Relaxed crystal structures

Ni3PtGe4 (Pm), relaxed in r2SCAN:
{"group": "Pm", "cell": {"a": 5.404, "b": 3.523, "c": 5.933, "beta": 90.13}, "sites": [["Pt", "1a", 0.005, 0, 0.19], ["Ni", "1b", 0.4943, 0.5, 0.6942], ["Ni", "1b", 1.0019, 0.5, 0.8014], ["Ni", "1a", 0.5045, 0, 0.3099], ["Ge", "1a", 0.1994, 0, 0.5936], ["Ge", "1b", 0.3282, 0.5, 0.0769], ["Ge", "1b", 0.8021, 0.5, 0.4261], ["Ge", "1a", 0.6893, 0, 0.8975]]}

YNi3Ge3 (P4/nmm), relaxed in r2SCAN:
{"group": "P4/nmm", "origin": 2, "cell": {"a": 4.072, "c": 12.606}, "sites": [["Y", "2c", 0.25, 0.25, 0.806], ["Ni", "2a", 0.75, 0.25, 0], ["Ni", "4f", 0.75, 0.25, 0.3909], ["Ge", "2c", 0.25, 0.25, 0.0909], ["Ge", "2c", 0.25, 0.25, 0.2878], ["Ge", "2c", 0.25, 0.25, 0.5114]]}

Ni3Al2Ge (P4/mmm), relaxed in r2SCAN:
{"group": "P4/mmm", "cell": {"a": 2.907, "c": 8.484}, "sites": [["Ni", "1a", 0, 0, 0], ["Ni", "2g", 0, 0, 0.3342], ["Al", "2h", 0.5, 0.5, 0.1643], ["Ge", "1d", 0.5, 0.5, 0.5]]}

LaNi3Ge3 (P4/nmm), relaxed in r2SCAN:
{"group": "P4/nmm", "origin": 2, "cell": {"a": 4.181, "c": 12.72}, "sites": [["La", "2c", 0.25, 0.25, 0.8037], ["Ni", "2a", 0.75, 0.25, 0], ["Ni", "4f", 0.75, 0.25, 0.3957], ["Ge", "2c", 0.25, 0.25, 0.0877], ["Ge", "2c", 0.25, 0.25, 0.2942], ["Ge", "2c", 0.25, 0.25, 0.5136]]}

LaNi3Ge3 (C2/m), relaxed in r2SCAN:
{"group": "C2/m", "cell": {"a": 5.855, "b": 6.168, "c": 12.58, "beta": 94.7}, "sites": [["La", "4i", 0.2272, 0, 0.3048], ["Ni", "4h", 0, 0.2771, 0.5], ["Ni", "8j", 0.951, 0.2099, 0.1073], ["Ge", "4i", 0.7583, 0, 0.415], ["Ge", "4i", 0.6913, 0, 0.2019], ["Ge", "4i", 0.2438, 0, 0.0345]]}

Y3Ni8Ge8 (I4/mmm), relaxed in r2SCAN:
{"group": "I4/mmm", "cell": {"a": 4.065, "c": 34.923}, "sites": [["Y", "2a", 0, 0, 0], ["Y", "4e", 0, 0, 0.3605], ["Ni", "8g", 0, 0.5, 0.0694], ["Ni", "8g", 0, 0.5, 0.2106], ["Ge", "4e", 0, 0, 0.464], ["Ge", "4e", 0, 0, 0.1022], ["Ge", "4e", 0, 0, 0.1733], ["Ge", "4e", 0, 0, 0.254]]}

Th3Ni8Ge8 (I4/mmm), relaxed in r2SCAN:
{"group": "I4/mmm", "cell": {"a": 4.162, "c": 34.737}, "sites": [["Th", "2a", 0, 0, 0], ["Th", "4e", 0, 0, 0.3609], ["Ni", "8g", 0, 0.5, 0.0699], ["Ni", "8g", 0, 0.5, 0.2112], ["Ge", "4e", 0, 0, 0.463], ["Ge", "4e", 0, 0, 0.1016], ["Ge", "4e", 0, 0, 0.1747], ["Ge", "4e", 0, 0, 0.2553]]}

ThNi2Ge2 (I4/mmm), relaxed in r2SCAN:
{"group": "I4/mmm", "cell": {"a": 4.167, "c": 9.651}, "sites": [["Th", "2a", 0, 0, 0], ["Ni", "4d", 0, 0.5, 0.25], ["Ge", "4e", 0, 0, 0.3666]]}

Y3Ni8Ge8 (P4/mmm), relaxed in r2SCAN:
{"group": "P4/mmm", "cell": {"a": 4.051, "c": 17.584}, "sites": [["Y", "1a", 0, 0, 0], ["Y", "2h", 0.5, 0.5, 0.2784], ["Ni", "4i", 0, 0.5, 0.1385], ["Ni", "4i", 0, 0.5, 0.4213], ["Ge", "2h", 0.5, 0.5, 0.0716], ["Ge", "2g", 0, 0, 0.2038], ["Ge", "2g", 0, 0, 0.3449], ["Ge", "1b", 0, 0, 0.5], ["Ge", "1d", 0.5, 0.5, 0.5]]}

Y3Ni8Ge8 (C2/m), relaxed in r2SCAN:
{"group": "C2/m", "cell": {"a": 5.744, "b": 5.764, "c": 17.657, "beta": 98.58}, "sites": [["Y", "2a", 0, 0, 0], ["Y", "4i", 0.6277, 0, 0.2789], ["Ni", "8j", 0.3146, 0.2512, 0.1389], ["Ni", "8j", 0.4428, 0.2399, 0.4207], ["Ge", "4i", 0.5329, 0, 0.0721], ["Ge", "4i", 0.0956, 0, 0.2043], ["Ge", "4i", 0.1534, 0, 0.3466], ["Ge", "4i", 0.7436, 0, 0.4903]]}
